Relaxed structures from a DFT study of interstitial F at the 30° Shockley partial in Ge (Fd-3m)

They can include metastable forms and reference structures, such as a clean host or a free molecule. Learned potentials proposed many of the starting structures, and made any amorphous part.

The defect in the perfect supercell (FGe576), relaxed in r2SCAN:
577
Lattice="20.8635 -19.6703 0 20.8635 19.6703 0 0 0 16.0607" pbc="T T T"
Ge 20.866 -17.208 -0.001
Ge 23.182 -16.39 0
Ge 16.227 -13.933 0
Ge 23.183 -13.931 0
Ge 18.545 -13.113 0
Ge 25.5 -13.113 0
Ge 11.591 -10.653 -0.001
Ge 18.546 -10.654 0
Ge 25.501 -10.654 0
Ge 13.908 -9.835 0
Ge 20.863 -9.835 0
Ge 27.817 -9.835 0
Ge 13.909 -7.375 -0.001
Ge 20.864 -7.376 0
Ge 27.816 -7.374 0.003
Ge 9.272 -6.556 0
Ge 16.227 -6.557 0
Ge 23.181 -6.558 0
Ge 9.273 -4.096 -0.001
Ge 16.228 -4.097 -0.001
Ge 23.183 -4.098 0
Ge 30.132 -4.101 0.004
Ge 37.101 -4.082 0.017
Ge 4.634 -3.279 -0.001
Ge 11.59 -3.278 0
Ge 18.545 -3.279 0
Ge 25.5 -3.28 0
Ge 32.443 -3.271 -0.001
Ge 4.636 -0.82 -0.001
Ge 11.591 -0.818 -0.001
Ge 18.546 -0.819 -0.001
Ge 25.502 -0.82 0
Ge 32.457 -0.813 0.004
Ge 0 0.004 -0.001
Ge 6.953 -0.001 0
Ge 13.909 0.001 0
Ge 20.864 -0.001 0
Ge 27.82 -0.002 0
Ge 6.954 2.458 -0.001
Ge 13.91 2.46 0
Ge 20.864 2.459 -0.001
Ge 27.819 2.458 0
Ge 34.77 2.462 0.003
Ge 9.271 3.276 0
Ge 16.227 3.28 0
Ge 23.182 3.279 0
Ge 30.137 3.279 0
Ge 37.09 3.278 -0.001
Ge 9.271 5.735 -0.001
Ge 16.227 5.739 -0.001
Ge 23.181 5.738 -0.001
Ge 30.136 5.738 -0.001
Ge 11.587 6.555 0
Ge 18.547 6.554 0.004
Ge 25.499 6.557 0
Ge 32.454 6.558 0
Ge 18.545 9.011 0.006
Ge 25.499 9.017 -0.001
Ge 13.903 9.828 0.012
Ge 20.861 9.836 0.002
Ge 27.817 9.836 0
Ge 13.899 12.28 0.017
Ge 20.868 12.297 0.006
Ge 27.818 12.296 -0.001
Ge 23.184 13.113 0.004
Ge 18.549 16.399 0.011
Ge 19.703 -16.392 2.007
Ge 19.704 -13.933 2.007
Ge 26.66 -13.932 2.007
Ge 15.067 -13.113 2.008
Ge 22.021 -13.114 2.008
Ge 15.068 -10.654 2.007
Ge 22.023 -10.654 2.007
Ge 28.978 -10.653 2.007
Ge 10.431 -9.834 2.007
Ge 17.386 -9.835 2.008
Ge 24.34 -9.836 2.008
Ge 10.432 -7.374 2.006
Ge 17.386 -7.376 2.007
Ge 24.338 -7.376 2.009
Ge 31.288 -7.373 2.008
Ge 12.75 -6.556 2.007
Ge 19.703 -6.557 2.007
Ge 26.654 -6.558 2.01
Ge 33.608 -6.567 2.015
Ge 5.796 -4.097 2.006
Ge 12.751 -4.097 2.007
Ge 19.705 -4.098 2.007
Ge 26.657 -4.098 2.01
Ge 33.618 -4.101 1.999
Ge 8.113 -3.278 2.007
Ge 15.068 -3.278 2.007
Ge 22.023 -3.28 2.008
Ge 28.973 -3.281 2.01
Ge 35.938 -3.271 2.015
Ge 1.159 -0.82 2.006
Ge 8.114 -0.819 2.007
Ge 15.069 -0.819 2.007
Ge 22.024 -0.82 2.007
Ge 28.979 -0.82 2.008
Ge 35.926 -0.813 2.007
Ge 3.476 -0.001 2.008
Ge 10.431 0 2.008
Ge 17.387 0 2.007
Ge 24.342 -0.001 2.008
Ge 31.295 0.004 2.009
Ge 38.248 -0.001 2.006
Ge 3.478 2.459 2.007
Ge 10.433 2.46 2.007
Ge 17.387 2.459 2.007
Ge 24.342 2.459 2.007
Ge 31.294 2.462 2.009
Ge 38.249 2.458 2.007
Ge 5.795 3.278 2.008
Ge 12.75 3.279 2.008
Ge 19.706 3.276 2.009
Ge 26.659 3.278 2.007
Ge 33.612 3.283 2.009
Ge 12.751 5.739 2.007
Ge 19.706 5.734 2.009
Ge 26.659 5.738 2.007
Ge 33.612 5.741 2.009
Ge 8.113 6.557 2.008
Ge 15.071 6.554 2.011
Ge 22.022 6.557 2.008
Ge 28.976 6.557 2.008
Ge 15.075 9.012 2.01
Ge 22.022 9.017 2.007
Ge 28.977 9.017 2.007
Ge 10.432 9.836 2.006
Ge 17.391 9.841 2.015
Ge 24.34 9.835 2.008
Ge 17.379 12.3 1.991
Ge 24.345 12.295 2.009
Ge 19.699 13.107 2.015
Ge 26.661 13.114 2.009
Ge 19.711 15.569 2.009
Ge 22.025 16.39 2.01
Ge 20.863 -17.213 4.014
Ge 23.18 -16.393 4.015
Ge 16.227 -13.933 4.015
Ge 23.182 -13.933 4.015
Ge 18.544 -13.114 4.015
Ge 25.499 -13.114 4.016
Ge 11.59 -10.651 4.015
Ge 18.545 -10.654 4.015
Ge 25.5 -10.654 4.015
Ge 13.908 -9.835 4.015
Ge 20.862 -9.836 4.015
Ge 27.818 -9.835 4.016
Ge 13.909 -7.375 4.014
Ge 20.861 -7.376 4.015
Ge 27.815 -7.375 4.017
Ge 9.274 -6.556 4.015
Ge 16.226 -6.557 4.015
Ge 23.178 -6.558 4.016
Ge 30.132 -6.558 4.017
Ge 9.274 -4.096 4.014
Ge 16.227 -4.097 4.015
Ge 23.181 -4.098 4.016
Ge 30.139 -4.097 4.015
Ge 37.089 -4.102 4.017
Ge 4.638 -3.278 4.016
Ge 11.591 -3.278 4.015
Ge 18.545 -3.279 4.015
Ge 25.498 -3.279 4.017
Ge 32.459 -3.283 4.009
Ge 4.637 -0.819 4.015
Ge 11.592 -0.819 4.015
Ge 18.546 -0.82 4.014
Ge 25.501 -0.819 4.015
Ge 32.455 -0.821 4.014
Ge 39.407 -0.822 4.013
Ge 6.954 0.001 4.015
Ge 13.909 0 4.015
Ge 20.865 -0.003 4.015
Ge 27.819 -0.001 4.015
Ge 34.771 0.003 4.016
Ge 6.955 2.46 4.015
Ge 13.91 2.46 4.015
Ge 20.865 2.456 4.015
Ge 27.818 2.459 4.015
Ge 34.77 2.462 4.016
Ge 9.273 3.28 4.016
Ge 16.229 3.276 4.017
Ge 23.182 3.278 4.015
Ge 30.135 3.28 4.017
Ge 37.089 3.278 4.015
Ge 9.274 5.739 4.015
Ge 16.23 5.734 4.017
Ge 23.182 5.737 4.015
Ge 30.135 5.74 4.016
Ge 11.592 6.559 4.015
Ge 18.548 6.553 4.018
Ge 25.5 6.557 4.015
Ge 32.452 6.56 4.016
Ge 11.594 9.019 4.014
Ge 18.546 9.012 4.016
Ge 25.5 9.016 4.014
Ge 13.912 9.837 4.015
Ge 20.863 9.835 4.017
Ge 27.818 9.836 4.015
Ge 13.913 12.298 4.018
Ge 20.868 12.296 4.016
Ge 27.821 12.296 4.014
Ge 16.237 13.106 4.011
Ge 23.185 13.113 4.018
Ge 23.186 15.573 4.016
Ge 18.544 16.388 4.014
Ge 20.861 19.668 4.015
Ge 19.703 -16.394 6.023
Ge 19.704 -13.934 6.022
Ge 26.66 -13.932 6.022
Ge 15.067 -13.113 6.023
Ge 22.021 -13.114 6.023
Ge 15.068 -10.654 6.022
Ge 22.022 -10.655 6.022
Ge 28.979 -10.652 6.023
Ge 10.431 -9.833 6.023
Ge 17.385 -9.835 6.023
Ge 24.34 -9.836 6.023
Ge 10.433 -7.374 6.022
Ge 17.385 -7.376 6.022
Ge 24.338 -7.376 6.022
Ge 31.297 -7.373 6.023
Ge 12.75 -6.556 6.023
Ge 19.702 -6.557 6.023
Ge 26.654 -6.557 6.023
Ge 33.617 -6.558 6.024
Ge 5.8 -4.097 6.022
Ge 12.751 -4.097 6.022
Ge 19.703 -4.098 6.022
Ge 26.66 -4.097 6.023
Ge 33.613 -4.097 6.023
Ge 8.116 -3.277 6.023
Ge 15.068 -3.278 6.023
Ge 22.021 -3.28 6.023
Ge 28.979 -3.28 6.023
Ge 35.933 -3.282 6.023
Ge 1.158 -0.82 6.022
Ge 8.115 -0.818 6.022
Ge 15.069 -0.819 6.022
Ge 22.024 -0.821 6.022
Ge 28.978 -0.82 6.022
Ge 35.93 -0.821 6.022
Ge 3.476 -0.001 6.023
Ge 10.432 0.001 6.023
Ge 17.387 -0.002 6.023
Ge 24.341 -0.001 6.023
Ge 31.296 -0.002 6.023
Ge 38.248 -0.003 6.023
Ge 3.477 2.459 6.022
Ge 10.433 2.461 6.022
Ge 17.389 2.456 6.023
Ge 24.341 2.459 6.022
Ge 31.295 2.459 6.022
Ge 38.248 2.457 6.022
Ge 5.795 3.279 6.023
Ge 12.751 3.28 6.023
Ge 19.707 3.274 6.023
Ge 26.659 3.278 6.023
Ge 33.611 3.283 6.023
Ge 12.752 5.74 6.023
Ge 19.707 5.732 6.023
Ge 26.659 5.738 6.022
Ge 33.611 5.741 6.022
Ge 8.114 6.558 6.023
Ge 15.07 6.558 6.023
Ge 22.024 6.556 6.023
Ge 28.976 6.559 6.023
Ge 15.07 9.018 6.023
Ge 22.023 9.016 6.022
Ge 28.977 9.018 6.022
Ge 10.434 9.836 6.024
Ge 17.389 9.836 6.023
Ge 24.341 9.835 6.023
Ge 17.384 12.297 6.023
Ge 24.347 12.295 6.022
Ge 19.704 13.111 6.023
Ge 26.663 13.114 6.023
Ge 19.704 15.572 6.022
Ge 22.022 16.39 6.022
Ge 20.863 -17.212 8.03
Ge 23.18 -16.393 8.03
Ge 16.227 -13.933 8.03
Ge 23.182 -13.933 8.03
Ge 18.544 -13.114 8.03
Ge 25.499 -13.114 8.03
Ge 11.59 -10.651 8.03
Ge 18.545 -10.654 8.03
Ge 25.5 -10.654 8.03
Ge 13.908 -9.834 8.03
Ge 20.862 -9.836 8.03
Ge 27.818 -9.835 8.031
Ge 13.909 -7.375 8.03
Ge 20.861 -7.376 8.03
Ge 27.815 -7.375 8.029
Ge 9.274 -6.556 8.031
Ge 16.226 -6.557 8.031
Ge 23.178 -6.558 8.03
Ge 30.132 -6.558 8.03
Ge 9.274 -4.096 8.03
Ge 16.227 -4.097 8.03
Ge 23.181 -4.098 8.029
Ge 30.138 -4.097 8.031
Ge 37.089 -4.102 8.027
Ge 4.638 -3.278 8.029
Ge 11.591 -3.278 8.031
Ge 18.545 -3.279 8.031
Ge 25.498 -3.279 8.03
Ge 32.459 -3.282 8.037
Ge 4.637 -0.819 8.03
Ge 11.592 -0.818 8.03
Ge 18.547 -0.82 8.031
Ge 25.501 -0.819 8.03
Ge 32.455 -0.821 8.031
Ge 39.407 -0.822 8.031
Ge 6.954 0.001 8.03
Ge 13.909 0 8.03
Ge 20.865 -0.003 8.031
Ge 27.819 -0.001 8.031
Ge 34.771 0.004 8.03
Ge 6.955 2.46 8.03
Ge 13.91 2.46 8.03
Ge 20.865 2.456 8.03
Ge 27.818 2.459 8.03
Ge 34.77 2.463 8.028
Ge 9.273 3.28 8.031
Ge 16.229 3.276 8.03
Ge 23.182 3.278 8.031
Ge 30.135 3.28 8.029
Ge 37.089 3.278 8.03
Ge 9.274 5.739 8.03
Ge 16.23 5.735 8.029
Ge 23.183 5.737 8.03
Ge 30.135 5.74 8.029
Ge 11.592 6.559 8.031
Ge 18.548 6.553 8.028
Ge 25.5 6.557 8.031
Ge 32.452 6.56 8.03
Ge 11.593 9.019 8.032
Ge 18.546 9.012 8.03
Ge 25.5 9.016 8.03
Ge 13.912 9.837 8.032
Ge 20.863 9.835 8.03
Ge 27.818 9.836 8.031
Ge 13.913 12.298 8.028
Ge 20.868 12.296 8.029
Ge 27.821 12.296 8.03
Ge 16.237 13.106 8.037
Ge 23.185 13.113 8.028
Ge 23.186 15.573 8.028
Ge 18.544 16.388 8.031
Ge 20.861 19.668 8.031
Ge 19.703 -16.392 10.038
Ge 19.704 -13.933 10.037
Ge 26.66 -13.932 10.037
Ge 15.067 -13.113 10.038
Ge 22.021 -13.114 10.038
Ge 15.068 -10.653 10.037
Ge 22.023 -10.654 10.037
Ge 28.978 -10.653 10.038
Ge 10.431 -9.834 10.039
Ge 17.386 -9.835 10.038
Ge 24.34 -9.836 10.038
Ge 10.432 -7.374 10.038
Ge 17.386 -7.375 10.038
Ge 24.338 -7.376 10.036
Ge 31.288 -7.372 10.037
Ge 12.75 -6.556 10.038
Ge 19.703 -6.557 10.039
Ge 26.654 -6.558 10.037
Ge 33.608 -6.567 10.032
Ge 5.796 -4.097 10.038
Ge 12.751 -4.097 10.038
Ge 19.705 -4.098 10.038
Ge 26.657 -4.098 10.035
Ge 33.618 -4.101 10.046
Ge 8.113 -3.278 10.038
Ge 15.068 -3.278 10.038
Ge 22.023 -3.28 10.039
Ge 28.973 -3.281 10.037
Ge 35.938 -3.27 10.031
Ge 1.159 -0.82 10.038
Ge 8.114 -0.818 10.037
Ge 15.069 -0.818 10.038
Ge 22.024 -0.82 10.038
Ge 28.979 -0.82 10.037
Ge 35.926 -0.813 10.037
Ge 3.476 -0.001 10.037
Ge 10.431 0 10.038
Ge 17.387 0 10.039
Ge 24.342 -0.001 10.039
Ge 31.295 0.004 10.037
Ge 38.248 -0.001 10.04
Ge 3.478 2.459 10.037
Ge 10.433 2.46 10.038
Ge 17.387 2.459 10.038
Ge 24.342 2.459 10.038
Ge 31.294 2.463 10.035
Ge 38.249 2.458 10.038
Ge 5.795 3.278 10.038
Ge 12.75 3.28 10.038
Ge 19.706 3.276 10.037
Ge 26.659 3.278 10.039
Ge 33.612 3.283 10.037
Ge 12.751 5.739 10.039
Ge 19.706 5.734 10.036
Ge 26.659 5.738 10.038
Ge 33.612 5.741 10.036
Ge 8.113 6.557 10.039
Ge 15.071 6.555 10.036
Ge 22.023 6.557 10.038
Ge 28.976 6.558 10.038
Ge 15.075 9.012 10.036
Ge 22.022 9.017 10.038
Ge 28.977 9.017 10.038
Ge 10.432 9.837 10.04
Ge 17.391 9.842 10.032
Ge 24.34 9.835 10.037
Ge 24.345 12.295 10.036
Ge 19.699 13.106 10.031
Ge 26.661 13.114 10.037
Ge 19.711 15.569 10.035
Ge 22.025 16.39 10.035
Ge 17.378 12.301 10.056
Ge 20.866 -17.208 12.045
Ge 23.182 -16.39 12.045
Ge 16.227 -13.933 12.045
Ge 23.183 -13.931 12.045
Ge 18.545 -13.113 12.046
Ge 25.499 -13.113 12.046
Ge 11.591 -10.653 12.045
Ge 18.546 -10.654 12.045
Ge 25.501 -10.654 12.045
Ge 13.908 -9.835 12.046
Ge 20.863 -9.835 12.046
Ge 27.817 -9.835 12.047
Ge 13.909 -7.375 12.045
Ge 20.864 -7.376 12.045
Ge 27.815 -7.374 12.042
Ge 9.272 -6.556 12.046
Ge 16.227 -6.557 12.046
Ge 23.181 -6.558 12.046
Ge 9.273 -4.096 12.045
Ge 16.228 -4.097 12.045
Ge 23.183 -4.098 12.045
Ge 30.132 -4.101 12.041
Ge 37.101 -4.081 12.027
Ge 4.634 -3.279 12.046
Ge 11.59 -3.278 12.046
Ge 18.545 -3.279 12.046
Ge 25.5 -3.28 12.046
Ge 32.443 -3.271 12.047
Ge 4.636 -0.82 12.045
Ge 11.591 -0.818 12.045
Ge 18.546 -0.819 12.045
Ge 25.502 -0.82 12.045
Ge 32.457 -0.813 12.041
Ge 39.411 -0.813 12.049
Ge 0 0.004 12.046
Ge 6.953 -0.001 12.045
Ge 13.909 0.001 12.046
Ge 20.864 -0.001 12.046
Ge 27.82 -0.001 12.046
Ge 6.954 2.458 12.045
Ge 13.91 2.46 12.045
Ge 20.864 2.459 12.046
Ge 27.819 2.458 12.045
Ge 34.77 2.462 12.042
Ge 9.271 3.277 12.046
Ge 16.227 3.28 12.046
Ge 23.182 3.279 12.046
Ge 30.137 3.279 12.046
Ge 37.09 3.279 12.046
Ge 9.271 5.735 12.046
Ge 16.227 5.739 12.047
Ge 23.181 5.738 12.045
Ge 30.136 5.738 12.045
Ge 11.587 6.555 12.047
Ge 18.547 6.554 12.043
Ge 25.499 6.557 12.046
Ge 32.454 6.558 12.046
Ge 11.587 9.012 12.05
Ge 18.544 9.011 12.039
Ge 25.499 9.017 12.045
Ge 13.903 9.828 12.036
Ge 20.861 9.836 12.045
Ge 27.817 9.836 12.046
Ge 13.898 12.28 12.029
Ge 20.868 12.298 12.039
Ge 27.818 12.296 12.045
Ge 23.184 13.113 12.042
Ge 23.18 15.573 12.046
Ge 18.55 16.4 12.035
Ge 30.132 -6.563 12.054
Ge 34.777 0.006 12.054
Ge 16.211 13.124 12.075
Ge 19.705 -16.388 14.053
Ge 19.706 -13.93 14.053
Ge 26.657 -13.935 14.053
Ge 15.068 -13.114 14.053
Ge 22.023 -13.112 14.053
Ge 15.068 -10.654 14.053
Ge 22.024 -10.653 14.053
Ge 28.977 -10.658 14.053
Ge 10.431 -9.834 14.053
Ge 17.386 -9.835 14.053
Ge 24.341 -9.835 14.053
Ge 31.287 -9.829 14.054
Ge 10.432 -7.375 14.053
Ge 17.387 -7.376 14.053
Ge 24.342 -7.375 14.053
Ge 31.31 -7.37 14.053
Ge 12.749 -6.556 14.053
Ge 19.704 -6.557 14.053
Ge 26.659 -6.558 14.054
Ge 33.64 -6.548 14.054
Ge 5.795 -4.097 14.052
Ge 12.75 -4.097 14.053
Ge 19.705 -4.098 14.053
Ge 26.661 -4.098 14.053
Ge 33.593 -4.083 14.053
Ge 8.113 -3.278 14.053
Ge 15.068 -3.278 14.053
Ge 22.023 -3.279 14.053
Ge 28.979 -3.281 14.054
Ge 35.931 -3.31 14.054
Ge 1.157 -0.822 14.052
Ge 8.114 -0.819 14.053
Ge 15.069 -0.818 14.053
Ge 22.024 -0.82 14.053
Ge 28.98 -0.821 14.053
Ge 35.931 -0.836 14.053
Ge 3.474 -0.002 14.053
Ge 10.431 0 14.053
Ge 17.387 0 14.053
Ge 24.342 -0.001 14.054
Ge 31.298 -0.001 14.054
Ge 38.239 0.005 14.053
Ge 3.476 2.458 14.053
Ge 10.432 2.46 14.053
Ge 17.387 2.46 14.053
Ge 24.342 2.459 14.053
Ge 31.296 2.459 14.053
Ge 38.254 2.461 14.053
Ge 5.793 3.276 14.053
Ge 12.75 3.28 14.054
Ge 19.705 3.279 14.054
Ge 26.66 3.278 14.053
Ge 33.614 3.279 14.053
Ge 12.752 5.74 14.053
Ge 19.704 5.738 14.053
Ge 26.659 5.738 14.053
Ge 33.613 5.738 14.053
Ge 8.11 6.554 14.054
Ge 15.068 6.566 14.054
Ge 22.021 6.558 14.053
Ge 28.976 6.558 14.053
Ge 15.069 9.027 14.053
Ge 22.02 9.018 14.053
Ge 28.977 9.017 14.053
Ge 17.399 9.827 14.054
Ge 24.338 9.836 14.053
Ge 17.408 12.279 14.053
Ge 24.34 12.296 14.052
Ge 19.715 13.103 14.053
Ge 26.658 13.114 14.053
F 15.068 13.933 14.052
Ge 19.694 15.569 14.052
Ge 22.012 16.388 14.053
Ge 16.212 13.123 16.035
Ge 30.132 -6.563 16.054
Ge 39.411 -0.813 16.056
Ge 34.777 0.005 16.053
Ge 11.587 9.012 16.057
Ge 23.18 15.573 16.059
